Relaxed structures: P4/nmm NdSF(001) on Cmcm Ta3N5(001)

5 cells of NdSF(001) on 4 of Ta3N5(001), with [100] along [100]; the film is strained by +4.2% and −1.5% in the plane and −1.4% along its normal. The learned potential PET-MAD placed the film on the substrate, for up to three pairs of terminations. DFT then relaxed up to 6 Å on each side of the interface, with the rest of the substrate held and the rest of the film rigid, and the same atoms of each slab alone.

The interface (30 F, 100 N, 30 Nd, 30 S and 60 Ta atoms), relaxed in r2SCAN+rVV10:
250
Lattice="3.874 0 0 0 20.4808 0 0 0 60.48" pbc="T T F"
N 1.934 2.02 7.441
N 3.871 7.14 7.441
N 1.934 12.26 7.441
N 3.871 17.38 7.441
Ta 3.871 1.461 7.707
Ta 1.934 6.581 7.707
Ta 3.871 11.702 7.707
Ta 1.934 16.822 7.707
N 1.935 4.817 8.164
N 3.872 9.937 8.164
N 1.935 15.057 8.164
N 3.872 20.177 8.164
Ta 1.936 3.241 9.267
Ta 3.873 8.361 9.267
Ta 1.936 13.481 9.267
Ta 3.873 18.601 9.267
N 3.873 2.507 9.376
N 1.936 7.627 9.376
N 3.873 12.748 9.376
N 1.936 17.868 9.376
N 1.939 4.658 10.775
N 0.002 9.778 10.775
N 1.939 14.898 10.775
N 0.002 20.018 10.775
N 1.937 1.987 11.178
N 3.873 7.107 11.178
N 1.937 12.227 11.178
N 3.873 17.347 11.178
Ta 0.002 1.381 11.376
Ta 1.94 6.501 11.376
Ta 0.002 11.621 11.376
Ta 1.94 16.741 11.376
Ta 1.937 3.752 12.588
Ta 0 8.872 12.588
Ta 1.937 13.992 12.588
Ta 0 19.112 12.588
N 0 3.158 12.728
N 1.937 8.278 12.728
N 0 13.398 12.728
N 1.937 18.518 12.728
N 0 0.482 13.196
N 1.937 5.602 13.196
N 0 10.722 13.196
N 1.937 15.842 13.196
Ta 0 2.016 14.54
N 1.937 2.694 14.54
Ta 1.937 7.136 14.54
N 0 7.814 14.54
Ta 0 12.257 14.54
N 1.937 12.934 14.54
Ta 1.937 17.377 14.54
N 0 18.054 14.54
N 0 0.482 15.884
N 1.937 5.602 15.884
N 0 10.722 15.884
N 1.937 15.842 15.884
N 0 3.158 16.351
N 1.937 8.278 16.351
N 0 13.398 16.351
N 1.937 18.518 16.351
Ta 1.937 3.752 16.491
Ta 0 8.872 16.491
Ta 1.937 13.992 16.491
Ta 0 19.112 16.491
Ta 0 1.369 17.724
Ta 1.937 6.489 17.724
Ta 0 11.609 17.724
Ta 1.937 16.729 17.724
N 1.937 1.963 17.864
N 0 7.083 17.864
N 1.937 12.203 17.864
N 0 17.323 17.864
N 1.937 4.639 18.332
N 0 9.759 18.332
N 1.937 14.879 18.332
N 0 19.999 18.332
N 0 2.426 19.676
Ta 1.937 3.104 19.676
N 1.937 7.547 19.676
Ta 0 8.224 19.676
N 0 12.667 19.676
Ta 1.937 13.344 19.676
N 1.937 17.787 19.676
Ta 0 18.464 19.676
N 1.937 4.639 21.02
N 0 9.759 21.02
N 1.937 14.879 21.02
N 0 19.999 21.02
N 1.937 1.963 21.487
N 0 7.083 21.487
N 1.937 12.203 21.487
N 0 17.323 21.487
Ta 0 1.369 21.627
Ta 1.937 6.489 21.627
Ta 0 11.609 21.627
Ta 1.937 16.729 21.627
Ta 1.937 3.752 22.86
Ta 0 8.872 22.86
Ta 1.937 13.992 22.86
Ta 0 19.112 22.86
N 0 3.158 23
N 1.937 8.278 23
N 0 13.398 23
N 1.937 18.518 23
N 0 0.482 23.468
N 1.937 5.602 23.468
N 0 10.722 23.468
N 1.937 15.842 23.468
Ta 0 2.016 24.812
N 1.937 2.694 24.812
Ta 1.937 7.136 24.812
N 0 7.814 24.812
Ta 0 12.257 24.812
N 1.937 12.934 24.812
Ta 1.937 17.377 24.812
N 0 18.054 24.812
N 0 0.482 26.156
N 1.937 5.602 26.156
N 0 10.722 26.156
N 1.937 15.842 26.156
N 0 3.158 26.623
N 1.937 8.278 26.623
N 0 13.398 26.623
N 1.937 18.518 26.623
Ta 1.937 3.752 26.763
Ta 0 8.872 26.763
Ta 1.937 13.992 26.763
Ta 0 19.112 26.763
Ta 3.855 1.418 27.963
Ta 1.974 6.521 27.969
Ta 3.835 11.635 27.974
Ta 1.964 16.733 27.987
N 0.049 7.094 28.143
N 1.9 1.973 28.154
N 1.885 12.222 28.164
N 0.048 17.345 28.196
N 1.921 4.662 28.587
N 0.015 9.779 28.569
N 1.838 14.886 28.565
N 0.062 20.02 28.596
N 3.762 2.531 29.926
N 2.058 7.606 29.925
Ta 0.116 8.332 30.005
N 3.738 12.67 29.985
Ta 1.826 13.433 30.044
Ta 0.173 18.698 30.044
Ta 1.826 3.27 30.059
N 2.109 17.885 30.144
N 2.186 15.002 31.074
N 0.055 9.886 31.198
N 0.01 20.089 31.333
N 1.927 4.74 31.36
Ta 3.727 1.441 31.614
N 1.764 1.933 31.681
Ta 2.06 6.554 31.665
Ta 3.722 11.615 31.72
N 0.183 7.151 31.756
Ta 2.281 16.669 31.785
N 1.69 12.326 31.963
N 0.381 17.074 32.314
S 3.165 2.541 34.03
S 3.018 10.815 34.146
S 2.73 15.01 34.092
S 2.656 6.68 34.191
S 2.731 19.182 34.165
Nd 1.019 12.98 34.841
Nd 0.686 17.099 34.771
Nd 0.954 4.587 34.97
Nd 0.9 8.792 34.998
Nd 0.949 0.53 35.11
F 2.885 4.611 36.437
F 2.877 12.897 36.421
F 1.011 2.667 36.547
F 2.847 8.766 36.461
F 0.982 10.797 36.537
F 0.869 14.897 36.533
F 2.781 17.019 36.487
F 2.87 0.657 36.588
F 0.843 6.729 36.556
F 0.853 19.055 36.599
Nd 2.826 14.968 38.001
Nd 2.887 2.626 38.128
Nd 2.825 6.749 38.104
Nd 2.879 10.888 38.073
Nd 2.818 18.985 38.074
S 0.912 0.601 38.9
S 0.912 4.697 38.9
S 0.912 8.793 38.9
S 0.912 12.889 38.9
S 0.912 16.986 38.9
S 2.849 2.649 40.957
S 2.849 6.745 40.957
S 2.849 10.841 40.957
S 2.849 14.938 40.957
S 2.849 19.034 40.957
Nd 0.912 0.601 41.776
Nd 0.912 4.697 41.776
Nd 0.912 8.793 41.776
Nd 0.912 12.889 41.776
Nd 0.912 16.986 41.776
F 2.849 0.601 43.326
F 0.912 2.649 43.335
F 2.849 4.697 43.326
F 0.912 6.745 43.335
F 2.849 8.793 43.326
F 0.912 10.841 43.335
F 2.849 12.889 43.326
F 0.912 14.938 43.335
F 2.849 16.985 43.326
F 0.912 19.034 43.335
Nd 2.849 2.649 44.884
Nd 2.849 6.745 44.884
Nd 2.849 10.841 44.884
Nd 2.849 14.938 44.884
Nd 2.849 19.034 44.884
S 0.912 0.601 45.704
S 0.912 4.697 45.704
S 0.912 8.793 45.704
S 0.912 12.889 45.704
S 0.912 16.986 45.704
S 2.849 2.649 47.761
S 2.849 6.745 47.761
S 2.849 10.841 47.761
S 2.849 14.938 47.761
S 2.849 19.034 47.761
Nd 0.912 0.599 48.624
Nd 0.912 4.695 48.624
Nd 0.912 8.791 48.624
Nd 0.912 12.888 48.624
Nd 0.912 16.984 48.624
F 2.854 0.595 50.231
F 2.854 4.691 50.231
F 2.854 8.788 50.231
F 2.854 12.884 50.231
F 2.854 16.98 50.231
F 0.914 2.645 50.268
F 0.914 6.741 50.268
F 0.914 10.837 50.268
F 0.914 14.933 50.268
F 0.914 19.03 50.268
Nd 2.853 2.64 51.893
Nd 2.853 6.737 51.893
Nd 2.853 10.833 51.893
Nd 2.853 14.929 51.893
Nd 2.853 19.025 51.893
S 0.915 0.597 52.812
S 0.915 4.693 52.812
S 0.915 8.79 52.812
S 0.915 12.886 52.812
S 0.915 16.982 52.812

The strained slab of P4/nmm NdSF(001) alone (30 F, 30 Nd and 30 S atoms), relaxed in r2SCAN+rVV10:
90
Lattice="3.874 0 0 0 20.4808 0 0 0 32" pbc="T T F"
S 2.87 2.716 6.717
S 2.87 6.812 6.717
S 2.87 10.908 6.717
S 2.87 15.004 6.717
S 2.87 19.1 6.717
Nd 0.933 0.667 7.625
Nd 0.933 4.763 7.625
Nd 0.932 8.86 7.625
Nd 0.932 12.956 7.625
Nd 0.933 17.052 7.625
F 2.87 0.668 9.161
F 0.932 2.716 9.216
F 2.87 4.764 9.161
F 0.932 6.812 9.216
F 2.87 8.86 9.161
F 0.932 10.908 9.216
F 2.87 12.956 9.161
F 0.932 15.004 9.216
F 2.87 17.052 9.161
F 0.932 19.101 9.216
Nd 2.869 2.716 10.743
Nd 2.869 6.812 10.743
Nd 2.869 10.909 10.743
Nd 2.869 15.005 10.743
Nd 2.869 19.101 10.743
S 0.932 0.668 11.57
S 0.932 4.765 11.57
S 0.932 8.861 11.57
S 0.932 12.957 11.57
S 0.932 17.053 11.57
S 2.869 2.717 13.626
S 2.869 6.813 13.626
S 2.869 10.909 13.626
S 2.869 15.005 13.626
S 2.869 19.101 13.626
Nd 0.932 0.668 14.446
Nd 0.932 4.765 14.446
Nd 0.932 8.861 14.446
Nd 0.932 12.957 14.446
Nd 0.932 17.053 14.446
F 2.869 0.668 15.996
F 0.932 2.716 16.005
F 2.869 4.764 15.996
F 0.932 6.813 16.005
F 2.869 8.861 15.996
F 0.932 10.909 16.005
F 2.869 12.957 15.996
F 0.932 15.005 16.005
F 2.869 17.053 15.996
F 0.932 19.101 16.005
Nd 2.869 2.716 17.554
Nd 2.869 6.813 17.554
Nd 2.869 10.909 17.554
Nd 2.869 15.005 17.554
Nd 2.869 19.101 17.554
S 0.932 0.668 18.374
S 0.932 4.765 18.374
S 0.932 8.861 18.374
S 0.932 12.957 18.374
S 0.932 17.053 18.374
S 2.869 2.717 20.431
S 2.869 6.813 20.431
S 2.869 10.909 20.431
S 2.869 15.005 20.431
S 2.869 19.101 20.431
Nd 0.932 0.666 21.294
Nd 0.932 4.763 21.294
Nd 0.932 8.859 21.294
Nd 0.932 12.955 21.294
Nd 0.932 17.051 21.294
F 2.875 0.663 22.901
F 0.934 2.712 22.938
F 2.875 4.759 22.901
F 0.934 6.808 22.938
F 2.875 8.855 22.901
F 0.934 10.905 22.938
F 2.875 12.951 22.901
F 0.934 15.001 22.938
F 2.875 17.047 22.901
F 0.934 19.097 22.938
Nd 2.873 2.708 24.562
Nd 2.873 6.804 24.562
Nd 2.873 10.9 24.562
Nd 2.873 14.996 24.562
Nd 2.873 19.092 24.562
S 0.935 0.665 25.482
S 0.935 4.761 25.482
S 0.935 8.857 25.482
S 0.935 12.953 25.482
S 0.935 17.049 25.482
